Relaxed surfaces of Cs2NdIO6 (Fm-3m)

Miller indices refer to the conventional cell with roughly a = 8.7 Å. A slab's termination, or an adsorbate's site, needn't be the most stable one. Unless it was free, the lattice is the bulk crystal's, which may come from another functional.

A (100) slab (6 Cs, 3 I, 3 Nd and 18 O atoms), relaxed in r2SCAN+rVV10:
30
Lattice="6.09 0 0 0 6.09 0 0 0 29.2988" pbc="T T F"
Cs 3.045 0 8.024
O 3.045 3.045 8.432
I 3.045 3.045 10.247
O 1.69 1.653 10.299
O 4.4 1.653 10.299
O 1.69 4.437 10.299
O 4.4 4.437 10.299
Nd 0 0 10.521
O 3.045 3.045 12.198
Cs 0 3.045 12.429
Cs 3.045 0 12.47
O 0 0 12.758
I 0 0 14.649
O 1.336 1.34 14.649
O 4.754 1.34 14.649
Nd 3.045 3.045 14.649
O 1.336 4.75 14.649
O 4.754 4.75 14.649
O 0 0 16.541
Cs 3.045 0 16.829
Cs 0 3.045 16.87
O 3.045 3.045 17.101
Nd 0 0 18.778
O 1.69 1.653 19
O 4.4 1.653 19
O 1.69 4.437 19
O 4.4 4.437 19
I 3.045 3.045 19.052
O 3.045 3.045 20.867
Cs 3.045 0 21.274

A (100) slab (6 Cs, 3 I, 3 Nd and 18 O atoms), relaxed in r2SCAN+rVV10 with the first 10 atoms held:
30
Lattice="6.09 0 0 0 6.09 0 0 0 27.3969" pbc="T T F"
I 0 0 12.496
O 1.345 1.345 12.496
O 4.745 1.345 12.496
Nd 3.045 3.045 12.496
O 1.345 4.745 12.496
O 4.745 4.745 12.496
O 0 0 14.398
Cs 3.045 0 14.649
Cs 0 3.045 14.649
O 3.045 3.045 14.901
O 1.674 1.674 8.104
O 4.416 1.674 8.104
O 1.674 4.416 8.104
O 4.416 4.416 8.104
I 3.045 3.045 8.205
Nd 0 0 8.279
O 3.045 3.045 10.059
Cs 3.045 0 10.317
Cs 0 3.045 10.317
O 0 0 10.558
O 1.702 1.702 16.825
O 4.388 1.702 16.825
I 3.045 3.045 16.843
O 1.702 4.388 16.825
O 4.388 4.388 16.825
Nd 0 0 16.863
O 3.045 3.045 18.69
O 0 0 19.072
Cs 3.045 0 19.249
Cs 0 3.045 19.249

A (210) slab (12 Cs, 6 I, 6 Nd and 36 O atoms), relaxed in r2SCAN+rVV10:
60
Lattice="8.6125 0 0 -4.3063 9.6291 0 0 0 27.9349" pbc="T T F"
O 0.023 4.791 7.74
Cs 2.118 9.085 7.888
O 4.456 1.04 9.044
O 1.961 5.941 9.063
I 0.039 5.839 9.19
O -1.87 5.898 9.158
O -0.062 0.821 9.417
Cs 2.109 2.708 9.384
Nd 4.359 6.014 9.417
O 0.049 7.609 9.626
Cs 6.504 2.872 9.762
O 4.274 7.947 10.261
O 0.083 4.886 10.746
Nd 4.247 0.154 10.895
O 1.85 0.049 11.107
O 6.701 0.008 11.115
I -0.026 0.081 11.083
O 4.299 4.77 11.174
O -0.032 1.777 11.939
O 4.3 2.258 11.996
Cs -2.058 6.843 12.091
Cs 2.066 6.829 12.088
O 6.219 3.92 12.849
O 4.297 8.814 12.796
O 2.398 3.919 12.87
I 4.305 3.89 12.906
Nd 0.022 3.782 13.045
O -0.008 8.49 13.369
O 4.313 5.62 13.726
Cs 2.25 0.963 13.967
Cs 6.362 0.962 13.968
O -0.006 5.935 14.209
O 4.314 3.065 14.566
Nd 4.285 7.773 14.89
I 0.001 7.665 15.029
O 0.01 2.741 15.139
O -1.912 7.635 15.086
O 1.908 7.636 15.065
Cs 2.24 4.726 15.847
Cs 6.364 4.711 15.843
O 0.006 9.297 15.939
O 0.032 0.149 15.996
O 1.911 1.918 16.82
O 6.762 1.877 16.827
O 0.007 6.785 16.761
I 0.026 1.845 16.852
Nd 4.366 1.772 17.04
O 4.223 6.669 17.189
O 0.032 3.608 17.674
Cs -2.198 8.683 18.173
O 4.257 3.946 18.309
O 0.062 1.105 18.518
Nd -0.053 5.541 18.518
Cs 2.197 8.847 18.551
I 4.268 5.716 18.745
O -2.436 5.657 18.776
O 4.156 0.886 18.891
O 2.345 5.614 18.872
Cs 2.188 2.47 20.047
O 4.283 6.764 20.195

A (110) slab (8 Cs, 4 I, 4 Nd and 24 O atoms), relaxed in r2SCAN+rVV10:
40
Lattice="6.09 0 0 0 8.6125 0 0 0 28.2045" pbc="T T F"
O 1.345 0 8.269
O 4.745 0 8.269
Cs 3.045 2.111 8.962
Cs 3.045 6.501 8.962
I 0 0 9.479
O 0 1.993 9.564
O 0 6.619 9.564
Nd 0 4.306 9.895
O 1.343 0 10.903
O 4.747 0 10.903
O 1.747 4.306 11.186
O 4.343 4.306 11.186
Nd 3.045 0 12.423
O 3.045 2.419 12.516
O 3.045 6.193 12.516
Cs 0 2.11 12.624
I 3.045 4.306 12.589
Cs 0 6.503 12.624
O 1.688 4.306 13.884
O 4.402 4.306 13.884
O 1.357 0 14.321
O 4.733 0 14.321
I 0 0 15.616
Cs 3.045 2.196 15.581
Cs 3.045 6.416 15.581
O 0 1.887 15.689
O 0 6.726 15.689
Nd 0 4.306 15.782
O 1.298 0 17.018
O 4.791 0 17.018
O 1.702 4.306 17.301
O 4.388 4.306 17.301
Nd 3.045 0 18.309
O 3.045 2.313 18.64
O 3.045 6.3 18.64
I 3.045 4.306 18.725
Cs 0 2.195 19.242
Cs 0 6.417 19.242
O 1.7 4.306 19.936
O 4.39 4.306 19.936

A (331) slab (24 Cs, 12 I, 12 Nd and 72 O atoms), relaxed in r2SCAN+rVV10:
120
Lattice="12.1799 0 0 3.045 13.2728 0 0 0 28.2351" pbc="T T F"
Cs 6.278 10.412 7.786
O 3.755 8.915 7.99
O 8.752 8.836 8.097
Cs 2.722 2.38 8.419
Cs 9.461 2.376 8.4
O 10.216 8.944 8.364
O 12.188 1.593 8.545
O 6.083 2.058 8.519
Nd 6.076 4.207 8.571
O 4.868 8.26 8.721
I 6.017 0.034 9.216
I 3.071 13.109 9.22
Cs 12.13 10.939 9.338
O 8.993 11.498 9.669
O 7.743 4.58 9.85
O 2.997 11.253 9.812
O 1.805 4.577 9.891
O 4.437 4.562 9.871
O 10.371 4.593 9.879
Cs 12.159 6.857 9.996
Nd 3.274 9.008 10.198
O 10.716 0.212 10.316
O 7.504 0.375 10.254
O 4.633 0.499 10.322
Nd 9.074 9.028 10.291
O 1.45 0.21 10.373
Cs 6.134 7.017 10.733
O 3.075 6.705 10.804
O 9.091 6.725 10.797
I 3.031 4.881 11.199
I 9.146 4.889 11.185
Cs 12.177 2.83 11.406
O 3.085 2.994 11.591
O 9.092 2.996 11.563
O 13.487 9.452 11.74
Cs 6.093 2.762 11.759
O 10.846 9.493 11.757
O 4.771 9.478 11.919
O 7.412 9.506 11.907
Nd 3.006 0.674 12.184
Nd 9.159 0.706 12.178
O 7.776 5.147 12.472
O 1.693 5.163 12.511
O 4.418 5.155 12.477
O 10.486 5.175 12.491
O 12.168 11.645 12.608
Cs 3.044 11.826 12.616
Cs 9.125 11.897 12.64
O 6.097 11.652 12.771
I 12.188 9.775 13.048
I 6.096 9.8 13.195
O 12.16 7.931 13.51
Cs 3.034 7.697 13.611
Cs 9.142 7.687 13.632
O 1.325 1.071 13.709
O 10.822 1.061 13.712
O 6.105 7.954 13.655
O 4.751 1.071 13.843
O 7.439 1.062 13.848
Nd 12.186 5.592 14.035
Nd 6.083 5.585 14.2
O 10.83 10.115 14.387
O 13.519 10.106 14.392
O 4.765 10.106 14.526
O 7.448 10.116 14.523
O 12.164 3.224 14.58
Cs 3.056 3.48 14.624
Cs 9.128 3.491 14.603
O 6.109 3.246 14.725
I 12.173 1.377 15.04
I 6.082 1.402 15.187
O 3.038 12.798 15.464
Cs 6.091 12.624 15.619
Cs 12.19 12.553 15.595
O 9.147 12.805 15.627
O 4.397 6.014 15.724
O 7.784 6.002 15.744
O 1.672 6.022 15.758
O 10.494 6.03 15.763
Nd 3.084 10.503 16.051
Nd 9.111 10.471 16.057
O 1.319 1.699 16.316
O 10.858 1.671 16.328
O 4.783 1.725 16.495
O 7.423 1.684 16.478
Cs 12.177 8.415 16.476
O 3.005 8.183 16.644
O 9.178 8.181 16.672
Cs 6.093 8.347 16.829
I 3.059 6.296 17.037
I 9.124 6.289 17.05
O 3.015 4.472 17.431
O 9.179 4.452 17.438
Cs 12.136 4.16 17.502
Nd 9.196 2.149 17.944
O 13.637 10.678 17.913
O 4.64 10.967 17.862
O 7.554 10.965 17.919
Nd 2.816 2.17 18.037
O 10.766 10.802 17.981
Cs 6.11 4.32 18.239
O 4.285 6.6 18.344
O 1.653 6.616 18.364
O 7.899 6.584 18.356
O 10.527 6.598 18.385
O 6.138 13.197 18.423
O 12.321 12.952 18.566
Cs 6.14 0.238 18.897
I 12.253 11.143 19.019
I 6.064 11.341 19.015
O 1.222 2.917 19.514
Nd 12.194 6.97 19.665
O 12.187 9.119 19.717
O 6.081 9.584 19.69
Cs 3.368 8.797 19.816
Cs 8.809 8.801 19.835
O 8.054 2.233 19.871
O 9.518 2.341 20.138
O 2.335 2.262 20.246
Cs 11.992 0.765 20.449
